Relaxed surfaces of Li9Ti20N30 (C2/m)

Miller indices refer to the conventional cell with roughly a = 20.8 Å, b = 9.1 Å, c = 6.0 Å, beta = 98.2°. A slab's termination, or an adsorbate's site, needn't be the most stable one. Unless it was free, the lattice is the bulk crystal's, which may come from another functional.

A (010) slab (18 Li, 60 N and 40 Ti atoms), relaxed in r2SCAN with the first 39 atoms held:
118
Lattice="5.9516 0 0 -2.979 20.5485 0 0 0 22.3358" pbc="T T F"
Li 2.976 0 10.435
N 2.976 2.034 10.435
N 0 2.081 10.435
Li 0.004 4.122 10.435
Li 2.971 4.104 10.435
N -0.004 6.173 10.435
N 2.978 6.167 10.435
Li -0.001 8.22 10.435
Li 2.974 8.219 10.435
N -0.008 10.276 10.435
N 2.98 10.273 10.435
Li -0.001 12.329 10.435
Li 2.973 12.329 10.435
N -0.005 14.382 10.435
N 2.977 14.376 10.435
Li 0.002 16.445 10.435
Li 2.969 16.427 10.435
N -0.003 18.514 10.435
N 2.973 18.468 10.435
Ti 1.474 2.023 11.901
Ti 4.477 2.017 11.901
Ti 1.489 6.184 11.926
Ti 4.461 6.159 11.92
Ti -1.489 10.274 11.917
Ti 1.486 10.274 11.902
Ti -1.488 14.39 11.92
Ti 1.484 14.365 11.926
Ti -1.504 18.531 11.901
Ti 1.499 18.525 11.901
N 1.487 4.106 12.127
N 4.463 4.113 12.125
N 1.486 8.217 12.124
N 4.463 8.228 12.134
N -1.49 12.32 12.134
N 1.487 12.332 12.124
N -1.491 16.436 12.125
N 1.486 16.442 12.127
N 1.507 -0.001 12.16
N 4.445 0.001 12.16
Ti 2.976 0 7.529
N 0 2.049 7.483
N 2.976 2.067 7.451
N -0.001 6.157 7.469
N 2.975 6.165 7.473
N -0.001 10.272 7.461
N 2.973 10.277 7.461
N -0.002 14.383 7.473
N 2.973 14.391 7.469
N -0.003 18.482 7.451
N 2.973 18.5 7.483
Ti 0 0 7.605
Ti -0.001 4.107 7.59
Ti 2.976 4.084 7.59
Ti -0.002 8.224 7.578
Ti 2.975 8.218 7.578
Ti -0.003 12.331 7.578
Ti 2.974 12.324 7.578
Ti 2.973 16.442 7.59
Ti -0.003 16.464 7.59
N 1.525 0 8.721
N 4.427 0 8.721
N 1.489 4.103 8.77
N 4.462 4.102 8.77
N 1.487 8.22 8.76
N 4.462 8.221 8.761
N -1.49 12.328 8.761
N 1.486 12.328 8.76
N -1.489 16.446 8.77
N 1.484 16.446 8.77
Ti 1.47 2.03 9.029
Ti 4.481 2.031 9.03
Ti 1.488 6.163 9.008
Ti 4.462 6.163 9.013
Ti -1.489 10.274 9.023
Ti 1.486 10.274 9.011
Ti -1.489 14.385 9.013
Ti 1.484 14.386 9.008
Ti -1.508 18.518 9.03
Ti 1.502 18.519 9.029
N 0.018 10.274 13.221
N 2.955 10.274 13.221
N -0.001 2.045 13.258
N 2.976 2.048 13.265
N -0.001 6.16 13.267
N 2.975 6.161 13.266
N -0.002 14.387 13.266
N 2.974 14.388 13.267
N -0.003 18.5 13.265
N 2.974 18.503 13.258
Ti 0 0 13.636
Ti 2.976 0 13.649
Ti 0.003 4.108 13.624
Ti 2.972 4.099 13.621
Ti 0.001 16.45 13.621
Ti 2.969 16.44 13.624
Ti -0.006 8.255 13.654
Ti 2.979 8.257 13.653
Ti -0.007 12.292 13.653
Ti 2.978 12.293 13.654
N 1.487 4.105 14.845
N 4.464 4.094 14.842
N 4.462 8.108 14.831
N -1.49 12.44 14.831
N 1.485 16.443 14.845
N -1.491 16.455 14.842
N 1.48 0.001 14.869
N 4.472 -0.001 14.869
Li 1.489 2.057 14.89
Li 4.464 2.055 14.884
Li 4.461 6.124 14.877
Li 1.489 6.172 14.891
N 1.487 8.23 14.87
N 1.486 12.318 14.87
Li -1.489 14.425 14.877
Li 1.484 14.376 14.891
Li -1.491 18.493 14.884
Li 1.484 18.492 14.89
Li 1.486 10.274 15.084

A (010) slab (18 Li, 60 N and 40 Ti atoms), relaxed in r2SCAN with the first 59 atoms held:
118
Lattice="5.9516 0 0 -2.979 20.5485 0 0 0 22.3358" pbc="T T F"
N 0 2.049 6.233
N 2.976 2.067 6.201
N -0.001 6.157 6.219
N 2.975 6.165 6.223
N -0.001 10.272 6.211
N 2.973 10.277 6.211
N -0.002 14.383 6.223
N 2.973 14.391 6.219
N -0.003 18.482 6.201
N 2.973 18.5 6.233
Ti 2.976 0 6.279
Ti -0.001 4.107 6.34
Ti 2.976 4.084 6.34
Ti -0.002 8.224 6.328
Ti 2.975 8.218 6.328
Ti -0.003 12.331 6.328
Ti 2.974 12.324 6.328
Ti 2.973 16.442 6.34
Ti -0.003 16.464 6.34
Ti 0 0 6.355
N 1.525 0 7.471
N 4.427 0 7.471
N 1.489 4.103 7.52
N 4.462 4.102 7.52
N 1.487 8.22 7.51
N 4.462 8.221 7.511
N -1.49 12.328 7.511
N 1.486 12.328 7.51
N -1.489 16.446 7.52
N 1.484 16.446 7.52
Ti 1.47 2.03 7.779
Ti 4.481 2.031 7.78
Ti 1.488 6.163 7.758
Ti 4.462 6.163 7.763
Ti -1.489 10.274 7.773
Ti 1.486 10.274 7.761
Ti -1.489 14.385 7.763
Ti 1.484 14.386 7.758
Ti -1.508 18.518 7.78
Ti 1.502 18.519 7.779
Li 2.976 0 9.185
N 2.976 2.034 9.185
N 0 2.081 9.185
Li 0.004 4.122 9.185
Li 2.971 4.104 9.185
N -0.004 6.173 9.185
N 2.978 6.167 9.185
Li -0.001 8.22 9.185
Li 2.974 8.219 9.185
N -0.008 10.276 9.185
N 2.98 10.273 9.185
Li -0.001 12.329 9.185
Li 2.973 12.329 9.185
N -0.005 14.382 9.185
N 2.977 14.376 9.185
Li 0.002 16.445 9.185
Li 2.969 16.427 9.185
N -0.003 18.514 9.185
N 2.973 18.468 9.185
Ti 4.469 2.018 10.746
Ti 1.481 2.06 10.744
Ti -1.497 18.531 10.746
Ti 1.491 18.489 10.744
N 1.488 4.085 10.797
N 4.462 4.116 10.8
Ti 4.462 6.19 10.764
Ti 1.487 6.25 10.757
N 1.487 8.208 10.773
N 4.462 8.225 10.821
Ti -1.489 10.274 10.789
Ti 1.486 10.274 10.753
N -1.489 12.324 10.821
N 1.486 12.341 10.773
Ti 1.486 14.298 10.757
Ti -1.489 14.358 10.764
N -1.489 16.432 10.8
N 1.485 16.464 10.797
N 4.438 0.01 10.863
N -1.465 20.538 10.863
N 0.024 10.274 12.04
N 2.949 10.275 12.04
N -0.001 2.047 12.057
N 2.976 2.051 12.064
N 0.005 6.164 12.063
N 2.969 6.164 12.063
N 0.004 14.384 12.063
N 2.968 14.385 12.063
N -0.004 18.498 12.064
N 2.973 18.501 12.057
Ti 0 0 12.4
Ti 2.976 0 12.413
Ti 0.005 4.114 12.378
Ti 2.971 4.109 12.376
Ti 0.002 16.439 12.376
Ti 2.967 16.434 12.378
Ti -0.002 8.251 12.461
Ti 2.975 8.252 12.461
Ti -0.003 12.297 12.461
Ti 2.975 12.297 12.461
N 1.48 0.004 13.622
N 1.487 4.111 13.587
N 4.464 4.09 13.58
N 4.463 8.08 13.586
N 1.487 8.227 13.637
N 1.486 12.321 13.637
N -1.49 12.469 13.586
N 1.486 16.437 13.587
N -1.491 16.458 13.58
N 1.493 20.544 13.622
Li 1.488 2.064 13.674
Li 4.464 2.058 13.665
Li 4.462 6.109 13.673
Li 1.488 6.166 13.686
Li -1.489 14.439 13.673
Li 1.485 14.383 13.686
Li -1.492 18.49 13.665
Li 1.485 18.485 13.674
Li 1.486 10.274 13.851

A (010) slab (18 Li, 60 N and 40 Ti atoms), relaxed in r2SCAN with the first 59 atoms held:
118
Lattice="5.9516 0 0 -2.979 20.5485 0 0 0 22.3358" pbc="T T F"
Li 1.486 10.274 6.002
N 1.48 0.001 6.217
N 4.472 -0.001 6.217
Li 1.489 2.057 6.196
Li 4.464 2.055 6.201
N 1.487 4.105 6.241
N 4.464 4.094 6.244
Li 4.461 6.124 6.209
Li 1.489 6.172 6.195
N 1.487 8.23 6.216
N 1.486 12.318 6.216
Li -1.489 14.425 6.209
Li 1.484 14.376 6.195
N 1.485 16.443 6.241
N -1.491 16.455 6.244
Li -1.491 18.493 6.201
Li 1.484 18.492 6.196
N 4.462 8.108 6.255
N -1.49 12.44 6.255
Ti 0 0 7.45
Ti 2.976 0 7.437
Ti -0.006 8.255 7.432
Ti 2.979 8.257 7.433
Ti -0.007 12.292 7.433
Ti 2.978 12.293 7.432
Ti 0.003 4.108 7.462
Ti 2.972 4.099 7.465
Ti 0.001 16.45 7.465
Ti 2.969 16.44 7.462
N -0.001 2.045 7.827
N 2.976 2.048 7.82
N -0.001 6.16 7.819
N 2.975 6.161 7.82
N -0.002 14.387 7.82
N 2.974 14.388 7.819
N -0.003 18.5 7.82
N 2.974 18.503 7.827
N 0.018 10.274 7.865
N 2.955 10.274 7.865
N 1.507 -0.001 8.926
N 4.445 0.001 8.926
N 1.487 4.106 8.959
N 4.463 4.113 8.961
N 1.486 8.217 8.962
N 4.463 8.228 8.952
N -1.49 12.32 8.952
N 1.487 12.332 8.962
N -1.491 16.436 8.961
N 1.486 16.442 8.959
Ti 1.474 2.023 9.185
Ti 4.477 2.017 9.185
Ti 1.489 6.184 9.16
Ti 4.461 6.159 9.166
Ti -1.489 10.274 9.169
Ti 1.486 10.274 9.183
Ti -1.488 14.39 9.166
Ti 1.484 14.365 9.16
Ti -1.504 18.531 9.185
Ti 1.499 18.525 9.185
Li 2.976 0 10.436
Li 0.002 4.122 10.418
Li 2.972 4.103 10.422
Li -0.001 8.22 10.419
Li 2.975 8.221 10.42
Li -0.002 12.328 10.42
Li 2.974 12.328 10.419
Li 0 16.446 10.422
Li 2.971 16.427 10.418
N 2.976 2.036 10.761
N 0 2.089 10.772
N -0.002 6.171 10.762
N 2.976 6.168 10.76
N -0.004 10.275 10.788
N 2.976 10.274 10.788
N -0.003 14.381 10.76
N 2.975 14.378 10.762
N -0.003 18.513 10.761
N 2.973 18.46 10.772
Ti 1.472 2.036 12.113
Ti 4.479 2.037 12.112
Ti 1.488 6.164 12.126
Ti 4.462 6.165 12.123
Ti -1.489 10.274 12.129
Ti 1.486 10.274 12.135
Ti -1.489 14.383 12.123
Ti 1.485 14.385 12.126
Ti -1.506 18.512 12.112
Ti 1.501 18.512 12.113
N 1.511 0 12.443
N 4.44 0 12.443
N 1.49 4.107 12.395
N 4.461 4.107 12.395
N 1.487 8.219 12.412
N 4.462 8.22 12.411
N -1.49 12.329 12.411
N 1.486 12.329 12.412
N -1.488 16.441 12.395
N 1.483 16.441 12.395
Ti 0 0 13.565
Ti 2.976 0 13.614
Ti -0.001 4.109 13.557
Ti 2.975 4.09 13.559
Ti -0.002 8.222 13.576
Ti 2.975 8.216 13.576
Ti -0.002 12.333 13.576
Ti 2.974 12.326 13.576
Ti 2.973 16.439 13.557
Ti -0.003 16.459 13.559
N 0 2.054 13.682
N 2.976 2.066 13.707
N -0.001 6.158 13.689
N 2.975 6.165 13.688
N -0.001 10.271 13.708
N 2.974 10.277 13.708
N -0.002 14.384 13.688
N 2.974 14.391 13.689
N -0.003 18.482 13.707
N 2.973 18.495 13.682

A (010) slab with Cl added as an adsorbate (1 Cl, 18 Li, 60 N and 40 Ti atoms), relaxed in r2SCAN with the first 59 atoms held:
119
Lattice="5.9516 0 0 2.9727 20.5485 0 0 0 22.3358" pbc="T T F"
Li 1.486 10.274 6.002
N 1.48 0.001 6.217
N 4.472 -0.001 6.217
Li 1.489 2.057 6.196
Li 4.464 2.055 6.201
N 1.487 4.105 6.241
N 4.464 4.094 6.244
Li 4.461 6.124 6.209
Li 1.489 6.172 6.195
N 1.487 8.23 6.216
N 7.437 12.318 6.216
Li 4.463 14.425 6.209
Li 7.436 14.376 6.195
N 7.437 16.443 6.241
N 4.46 16.455 6.244
Li 4.46 18.493 6.201
Li 7.435 18.492 6.196
N 4.462 8.108 6.255
N 4.462 12.44 6.255
Ti 0 0 7.45
Ti 2.976 0 7.437
Ti 2.979 8.257 7.433
Ti 5.946 8.255 7.432
Ti 2.978 12.293 7.432
Ti 5.945 12.292 7.433
Ti 2.972 4.099 7.465
Ti 5.955 4.108 7.462
Ti 2.969 16.44 7.462
Ti 5.952 16.45 7.465
N 2.976 2.048 7.82
N 5.951 2.045 7.827
N 2.975 6.161 7.82
N 5.95 6.16 7.819
N 2.974 14.388 7.819
N 5.949 14.387 7.82
N 2.974 18.503 7.827
N 5.948 18.5 7.82
N 2.955 10.274 7.865
N 5.969 10.274 7.865
N 1.507 -0.001 8.926
N 4.445 0.001 8.926
N 1.487 4.106 8.959
N 4.463 4.113 8.961
N 1.486 8.217 8.962
N 4.463 8.228 8.952
N 4.461 12.32 8.952
N 7.438 12.332 8.962
N 4.461 16.436 8.961
N 7.437 16.442 8.959
Ti 1.474 2.023 9.185
Ti 4.477 2.017 9.185
Ti 1.489 6.184 9.16
Ti 4.461 6.159 9.166
Ti 1.486 10.274 9.183
Ti 4.462 10.274 9.169
Ti 4.463 14.39 9.166
Ti 7.435 14.365 9.16
Ti 4.448 18.531 9.185
Ti 7.451 18.525 9.185
Li 2.967 0 10.39
Li 2.977 4.095 10.438
Li 5.95 4.113 10.434
Li 2.974 8.224 10.415
Li 5.951 8.224 10.415
Li 2.975 12.325 10.415
Li 5.949 12.325 10.415
Li 2.967 16.435 10.433
Li 5.957 16.453 10.437
N 2.976 2.006 10.769
N 5.955 2.061 10.779
N 2.977 6.176 10.753
N 5.95 6.179 10.754
N 2.977 10.274 10.785
N 5.948 10.275 10.785
N 2.974 14.37 10.754
N 5.949 14.373 10.753
N 2.976 18.486 10.779
N 5.949 18.542 10.769
Ti 1.468 2.02 12.116
Ti 4.478 1.979 12.149
Ti 1.488 6.171 12.118
Ti 4.462 6.173 12.108
Ti 1.487 10.274 12.13
Ti 4.462 10.275 12.125
Ti 4.463 14.376 12.116
Ti 7.436 14.377 12.11
Ti 4.442 18.526 12.115
Ti 7.45 18.568 12.148
N 1.49 4.113 12.358
N 4.462 4.114 12.354
N 1.487 8.224 12.406
N 4.463 8.225 12.403
N 4.462 12.325 12.406
N 7.438 12.325 12.405
N 4.464 16.436 12.36
N 7.436 16.434 12.355
N 1.505 -0.001 12.558
N 4.452 -0.001 12.634
Ti 2.98 4.084 13.524
Ti 5.948 4.102 13.521
Ti 2.97 16.442 13.522
Ti 5.954 16.461 13.524
Ti 2.976 8.216 13.57
Ti 5.95 8.221 13.57
Ti 2.974 12.327 13.571
Ti 5.951 12.332 13.57
N 2.986 2.12 13.673
N 5.946 2.114 13.652
N 2.975 6.175 13.668
N 5.951 6.166 13.671
N 2.974 10.277 13.703
N 5.951 10.272 13.703
N 2.974 14.384 13.672
N 5.95 14.375 13.67
N 2.968 18.439 13.654
N 5.96 18.43 13.674
Ti 3.027 20.54 13.753
Ti 5.896 20.544 13.781
Cl 1.459 0.002 15.778

A (010) slab with Cl added as an adsorbate (1 Cl, 18 Li, 60 N and 40 Ti atoms), relaxed in r2SCAN with the first 59 atoms held:
119
Lattice="5.9516 0 0 2.9727 20.5485 0 0 0 22.3358" pbc="T T F"
Li 1.486 10.274 6.002
N 1.48 0.001 6.217
N 4.472 -0.001 6.217
Li 1.489 2.057 6.196
Li 4.464 2.055 6.201
N 1.487 4.105 6.241
N 4.464 4.094 6.244
Li 4.461 6.124 6.209
Li 1.489 6.172 6.195
N 1.487 8.23 6.216
N 7.437 12.318 6.216
Li 4.463 14.425 6.209
Li 7.436 14.376 6.195
N 7.437 16.443 6.241
N 4.46 16.455 6.244
Li 4.46 18.493 6.201
Li 7.435 18.492 6.196
N 4.462 8.108 6.255
N 4.462 12.44 6.255
Ti 0 0 7.45
Ti 2.976 0 7.437
Ti 2.979 8.257 7.433
Ti 5.946 8.255 7.432
Ti 2.978 12.293 7.432
Ti 5.945 12.292 7.433
Ti 2.972 4.099 7.465
Ti 5.955 4.108 7.462
Ti 2.969 16.44 7.462
Ti 5.952 16.45 7.465
N 2.976 2.048 7.82
N 5.951 2.045 7.827
N 2.975 6.161 7.82
N 5.95 6.16 7.819
N 2.974 14.388 7.819
N 5.949 14.387 7.82
N 2.974 18.503 7.827
N 5.948 18.5 7.82
N 2.955 10.274 7.865
N 5.969 10.274 7.865
N 1.507 -0.001 8.926
N 4.445 0.001 8.926
N 1.487 4.106 8.959
N 4.463 4.113 8.961
N 1.486 8.217 8.962
N 4.463 8.228 8.952
N 4.461 12.32 8.952
N 7.438 12.332 8.962
N 4.461 16.436 8.961
N 7.437 16.442 8.959
Ti 1.474 2.023 9.185
Ti 4.477 2.017 9.185
Ti 1.489 6.184 9.16
Ti 4.461 6.159 9.166
Ti 1.486 10.274 9.183
Ti 4.462 10.274 9.169
Ti 4.463 14.39 9.166
Ti 7.435 14.365 9.16
Ti 4.448 18.531 9.185
Ti 7.451 18.525 9.185
Li 2.976 0 10.398
Li 2.972 4.095 10.44
Li 5.954 4.115 10.429
Li 2.975 8.224 10.415
Li 5.95 8.222 10.415
Li 2.974 12.326 10.415
Li 5.95 12.325 10.415
Li 2.97 16.433 10.429
Li 5.952 16.453 10.44
N 2.976 2.01 10.769
N 5.952 2.056 10.778
N 2.976 6.175 10.755
N 5.95 6.175 10.756
N 2.976 10.274 10.785
N 5.948 10.274 10.785
N 2.974 14.373 10.756
N 5.948 14.374 10.755
N 2.973 18.493 10.778
N 5.949 18.539 10.769
Ti 1.467 2.002 12.129
Ti 4.485 2.003 12.128
Ti 1.49 6.169 12.117
Ti 4.46 6.171 12.115
Ti 1.486 10.274 12.131
Ti 4.462 10.274 12.127
Ti 4.464 14.378 12.115
Ti 7.434 14.379 12.117
Ti 4.44 18.545 12.128
Ti 7.457 18.546 12.129
N 1.497 4.11 12.363
N 4.454 4.11 12.364
N 1.487 8.223 12.408
N 4.462 8.224 12.407
N 4.462 12.325 12.407
N 7.437 12.325 12.408
N 4.47 16.439 12.364
N 7.428 16.439 12.363
N 1.53 0 12.601
N 4.422 0 12.601
Ti 2.976 4.083 13.541
Ti 5.951 4.104 13.52
Ti 2.973 16.444 13.52
Ti 5.949 16.466 13.541
N 5.952 2.116 13.605
Ti 2.975 8.219 13.573
Ti 5.95 8.221 13.571
Ti 2.974 12.327 13.571
Ti 5.949 12.33 13.573
N 2.973 18.433 13.605
N 2.975 2.104 13.718
N 2.975 6.17 13.672
N 5.951 6.164 13.672
N 2.974 10.275 13.706
N 5.95 10.274 13.706
N 2.973 14.385 13.672
N 5.949 14.379 13.672
N 5.949 18.445 13.718
Ti 0 0 13.759
Ti 2.976 0 13.778
Cl 0 0 16.048

A (010) slab (18 Li, 60 N and 40 Ti atoms), relaxed in HSE06+D4 with the first 59 atoms held:
118
Lattice="5.9516 0 0 2.9727 20.5485 0 0 0 22.3358" pbc="T T F"
Li 1.486 10.274 6.002
N 1.48 0.001 6.217
N 4.472 -0.001 6.217
Li 1.489 2.057 6.196
Li 4.464 2.055 6.201
N 1.487 4.105 6.241
N 4.464 4.094 6.244
Li 4.461 6.124 6.209
Li 1.489 6.172 6.195
N 1.487 8.23 6.216
N 7.437 12.318 6.216
Li 4.463 14.425 6.209
Li 7.436 14.376 6.195
N 7.437 16.443 6.241
N 4.46 16.455 6.244
Li 4.46 18.493 6.201
Li 7.435 18.492 6.196
N 4.462 8.108 6.255
N 4.462 12.44 6.255
Ti 0 0 7.45
Ti 2.976 0 7.437
Ti 2.979 8.257 7.433
Ti 5.946 8.255 7.432
Ti 2.978 12.293 7.432
Ti 5.945 12.292 7.433
Ti 2.972 4.099 7.465
Ti 5.955 4.108 7.462
Ti 2.969 16.44 7.462
Ti 5.952 16.45 7.465
N 2.976 2.048 7.82
N 5.951 2.045 7.827
N 2.975 6.161 7.82
N 5.95 6.16 7.819
N 2.974 14.388 7.819
N 5.949 14.387 7.82
N 2.974 18.503 7.827
N 5.948 18.5 7.82
N 2.955 10.274 7.865
N 5.969 10.274 7.865
N 1.507 -0.001 8.926
N 4.445 0.001 8.926
N 1.487 4.106 8.959
N 4.463 4.113 8.961
N 1.486 8.217 8.962
N 4.463 8.228 8.952
N 4.461 12.32 8.952
N 7.438 12.332 8.962
N 4.461 16.436 8.961
N 7.437 16.442 8.959
Ti 1.474 2.023 9.185
Ti 4.477 2.017 9.185
Ti 1.489 6.184 9.16
Ti 4.461 6.159 9.166
Ti 1.486 10.274 9.183
Ti 4.462 10.274 9.169
Ti 4.463 14.39 9.166
Ti 7.435 14.365 9.16
Ti 4.448 18.531 9.185
Ti 7.451 18.525 9.185
Li 2.976 0 10.368
Li 2.977 4.102 10.36
Li 5.951 4.123 10.355
Li 2.961 8.219 10.352
Li 5.964 8.22 10.352
Li 2.961 12.328 10.352
Li 5.963 12.329 10.352
Li 2.974 16.426 10.355
Li 5.948 16.446 10.36
N 2.976 2.035 10.745
N 2.977 6.167 10.745
N 5.946 6.173 10.748
N 2.978 14.376 10.748
N 5.947 14.382 10.745
N 5.948 18.513 10.745
N 5.951 2.093 10.757
N 2.98 10.271 10.772
N 5.945 10.277 10.772
N 2.973 18.455 10.757
Ti 1.469 2.04 12.074
Ti 4.481 2.04 12.071
Ti 1.487 6.165 12.089
Ti 4.461 6.168 12.08
Ti 1.486 10.274 12.097
Ti 4.462 10.274 12.085
Ti 4.463 14.38 12.08
Ti 7.437 14.384 12.089
Ti 4.443 18.508 12.071
Ti 7.456 18.508 12.074
N 1.513 0 12.405
N 4.439 0 12.405
N 1.492 4.109 12.366
N 4.458 4.108 12.366
N 1.487 8.22 12.383
N 4.462 8.221 12.383
N 4.462 12.328 12.383
N 7.438 12.329 12.383
N 4.466 16.44 12.366
N 7.433 16.44 12.366
Ti 0 0 13.494
Ti 2.976 0 13.547
Ti 2.975 4.084 13.5
Ti 5.95 4.125 13.493
Ti 2.975 8.205 13.514
Ti 5.95 8.24 13.513
Ti 2.974 12.308 13.513
Ti 5.95 12.344 13.514
Ti 2.974 16.423 13.493
Ti 5.949 16.465 13.5
N 5.951 2.047 13.621
N 5.951 6.143 13.635
N 2.974 6.173 13.637
N 2.973 14.406 13.635
N 5.95 14.375 13.637
N 2.973 18.502 13.621
N 2.976 2.069 13.652
N 2.972 10.291 13.656
N 5.952 10.258 13.656
N 5.949 18.479 13.652

A (010) slab with Cl added as an adsorbate (1 Cl, 18 Li, 60 N and 40 Ti atoms), relaxed in HSE06+D4 with the first 59 atoms held:
119
Lattice="5.9516 0 0 2.9727 20.5485 0 0 0 22.3358" pbc="T T F"
Li 1.486 10.274 6.002
N 1.48 0.001 6.217
N 4.472 -0.001 6.217
Li 1.489 2.057 6.196
Li 4.464 2.055 6.201
N 1.487 4.105 6.241
N 4.464 4.094 6.244
Li 4.461 6.124 6.209
Li 1.489 6.172 6.195
N 1.487 8.23 6.216
N 7.437 12.318 6.216
Li 4.463 14.425 6.209
Li 7.436 14.376 6.195
N 7.437 16.443 6.241
N 4.46 16.455 6.244
Li 4.46 18.493 6.201
Li 7.435 18.492 6.196
N 4.462 8.108 6.255
N 4.462 12.44 6.255
Ti 0 0 7.45
Ti 2.976 0 7.437
Ti 2.979 8.257 7.433
Ti 5.946 8.255 7.432
Ti 2.978 12.293 7.432
Ti 5.945 12.292 7.433
Ti 2.972 4.099 7.465
Ti 5.955 4.108 7.462
Ti 2.969 16.44 7.462
Ti 5.952 16.45 7.465
N 2.976 2.048 7.82
N 5.951 2.045 7.827
N 2.975 6.161 7.82
N 5.95 6.16 7.819
N 2.974 14.388 7.819
N 5.949 14.387 7.82
N 2.974 18.503 7.827
N 5.948 18.5 7.82
N 2.955 10.274 7.865
N 5.969 10.274 7.865
N 1.507 -0.001 8.926
N 4.445 0.001 8.926
N 1.487 4.106 8.959
N 4.463 4.113 8.961
N 1.486 8.217 8.962
N 4.463 8.228 8.952
N 4.461 12.32 8.952
N 7.438 12.332 8.962
N 4.461 16.436 8.961
N 7.437 16.442 8.959
Ti 1.474 2.023 9.185
Ti 4.477 2.017 9.185
Ti 1.489 6.184 9.16
Ti 4.461 6.159 9.166
Ti 1.486 10.274 9.183
Ti 4.462 10.274 9.169
Ti 4.463 14.39 9.166
Ti 7.435 14.365 9.16
Ti 4.448 18.531 9.185
Ti 7.451 18.525 9.185
Li 2.967 -0.001 10.337
Li 2.961 8.234 10.343
Li 5.964 8.233 10.343
Li 2.962 12.328 10.334
Li 5.962 12.328 10.335
Li 2.982 4.095 10.396
Li 5.946 4.11 10.396
Li 2.97 16.418 10.36
Li 5.955 16.434 10.365
N 2.977 6.192 10.743
N 5.947 6.198 10.743
N 2.976 14.365 10.737
N 5.947 14.368 10.736
N 2.975 1.989 10.779
N 5.961 2.049 10.79
N 2.979 10.284 10.767
N 5.944 10.286 10.767
N 2.973 18.468 10.781
N 5.95 18.53 10.771
Ti 1.456 2.008 12.091
Ti 1.483 6.198 12.071
Ti 4.459 6.2 12.06
Ti 4.46 10.295 12.074
Ti 7.436 10.294 12.089
Ti 4.461 14.35 12.064
Ti 7.437 14.352 12.068
Ti 4.441 18.47 12.06
Ti 7.453 18.51 12.093
Ti 4.465 1.968 12.16
N 1.484 4.148 12.303
N 4.463 4.149 12.304
N 4.466 16.412 12.349
N 7.434 16.416 12.349
N 1.484 8.255 12.36
N 4.464 8.256 12.361
N 4.463 12.33 12.389
N 7.436 12.33 12.389
N 4.476 20.498 12.561
N 7.423 20.514 12.663
Ti 2.976 4.082 13.449
Ti 5.946 4.098 13.446
Ti 2.974 8.239 13.497
Ti 5.949 8.248 13.499
Ti 2.974 12.312 13.521
Ti 5.949 12.32 13.522
Ti 2.972 16.345 13.479
Ti 5.952 16.354 13.484
N 2.992 2.231 13.596
N 5.952 2.209 13.577
N 2.974 6.241 13.591
N 5.953 6.217 13.59
N 2.974 14.384 13.647
N 5.95 14.378 13.647
N 2.973 18.431 13.631
N 2.973 10.283 13.655
N 5.952 10.273 13.655
N 5.953 18.415 13.658
Ti 3.032 20.336 13.724
Ti 5.892 20.302 13.759
Cl 1.469 0.054 15.716
